Relaxed crystal structures

Pd4SnAs (Pnma), relaxed in r2SCAN:
{"group": "Pnma", "cell": {"a": 6.995, "b": 3.301, "c": 16.888}, "sites": [["Pd", "4c", 0.0146, 0.25, 0.2099], ["Pd", "4c", 0.0434, 0.25, 0.9324], ["Pd", "4c", 0.1011, 0.25, 0.4405], ["Pd", "4c", 0.1646, 0.25, 0.6594], ["Sn", "4c", 0.2924, 0.25, 0.8122], ["As", "4c", 0.2403, 0.25, 0.055]]}

Ag4CdSn (Amm2), relaxed in r2SCAN:
{"group": "Amm2", "cell": {"a": 4.804, "b": 9.025, "c": 5.227}, "sites": [["Sn", "2a", 0, 0, 0], ["Ag", "4d", 0, 0.3307, 0.0103], ["Cd", "2b", 0.5, 0, 0.3693], ["Ag", "4e", 0.5, 0.3281, 0.3488]]}

Ag4CdSn (Amm2), relaxed in PBEsol:
{"group": "Amm2", "cell": {"a": 4.767, "b": 8.904, "c": 5.153}, "sites": [["Sn", "2a", 0, 0, 0], ["Ag", "4d", 0, 0.331, 0.0103], ["Cd", "2b", 0.5, 0, 0.3709], ["Ag", "4e", 0.5, 0.3285, 0.351]]}

CdIn4Sn (Cmmm), relaxed in r2SCAN:
{"group": "Cmmm", "cell": {"a": 15.238, "b": 4.42, "c": 4.612}, "sites": [["Sn", "2a", 0, 0, 0], ["Cd", "2c", 0.5, 0, 0.5], ["In", "4g", 0.3365, 0, 0], ["In", "4h", 0.1649, 0, 0.5]]}

Cu4CdSn (F-43m), relaxed in r2SCAN:
{"group": "F-43m", "cell": {"a": 7.045}, "sites": [["Cu", "16e", 0.6252, 0.6252, 0.6252], ["Cd", "4a", 0, 0, 0], ["Sn", "4c", 0.25, 0.25, 0.25]]}

Cu4HgSn (F-43m), relaxed in r2SCAN:
{"group": "F-43m", "cell": {"a": 7.076}, "sites": [["Cu", "16e", 0.625, 0.625, 0.625], ["Hg", "4a", 0, 0, 0], ["Sn", "4c", 0.25, 0.25, 0.25]]}

CuAu4Sn (R3), relaxed in r2SCAN:
{"group": "R3", "cell": {"a": 5.067, "c": 14.118}, "sites": [["Sn", "3a", 0, 0, 0], ["Cu", "3a", 0, 0, 0.3302], ["Au", "3a", 0, 0, 0.6704], ["Au", "9b", 0.3242, -0.0117, 0.1672]]}

Cu4ZnSn (F-43m), relaxed in r2SCAN:
{"group": "F-43m", "cell": {"a": 6.908}, "sites": [["Cu", "16e", 0.6254, 0.6254, 0.6254], ["Zn", "4a", 0, 0, 0], ["Sn", "4c", 0.25, 0.25, 0.25]]}

Cu4InSn (F-43m), relaxed in r2SCAN:
{"group": "F-43m", "cell": {"a": 7.108}, "sites": [["Cu", "16e", 0.6252, 0.6252, 0.6252], ["In", "4a", 0, 0, 0], ["Sn", "4c", 0.25, 0.25, 0.25]]}

Ag4CdSn (F-43m), relaxed in r2SCAN:
{"group": "F-43m", "cell": {"a": 7.81}, "sites": [["Ag", "16e", 0.6253, 0.6253, 0.6253], ["Cd", "4a", 0, 0, 0], ["Sn", "4c", 0.25, 0.25, 0.25]]}

LiCu4Sn (F-43m), relaxed in r2SCAN:
{"group": "F-43m", "cell": {"a": 6.92}, "sites": [["Cu", "16e", 0.6254, 0.6254, 0.6254], ["Li", "4a", 0, 0, 0], ["Sn", "4c", 0.25, 0.25, 0.25]]}

Cu4CdSn (P63mc), relaxed in r2SCAN:
{"group": "P6_3mc", "cell": {"a": 5.031, "c": 8.008}, "sites": [["Cu", "2a", 0, 0, 0], ["Cu", "6c", 0.832, 0.168, 0.2491], ["Cd", "2b", "1/3", "2/3", 0.0563], ["Sn", "2b", "1/3", "2/3", 0.4413]]}

Cu4CdSn (P-6m2), relaxed in r2SCAN:
{"group": "P-6m2", "cell": {"a": 4.399, "c": 5.3}, "sites": [["Cu", "2g", 0, 0, 0.2539], ["Sn", "1c", "1/3", "2/3", 0], ["Cu", "1e", "2/3", "1/3", 0], ["Cd", "1f", "2/3", "1/3", 0.5], ["Cu", "1d", "1/3", "2/3", 0.5]]}
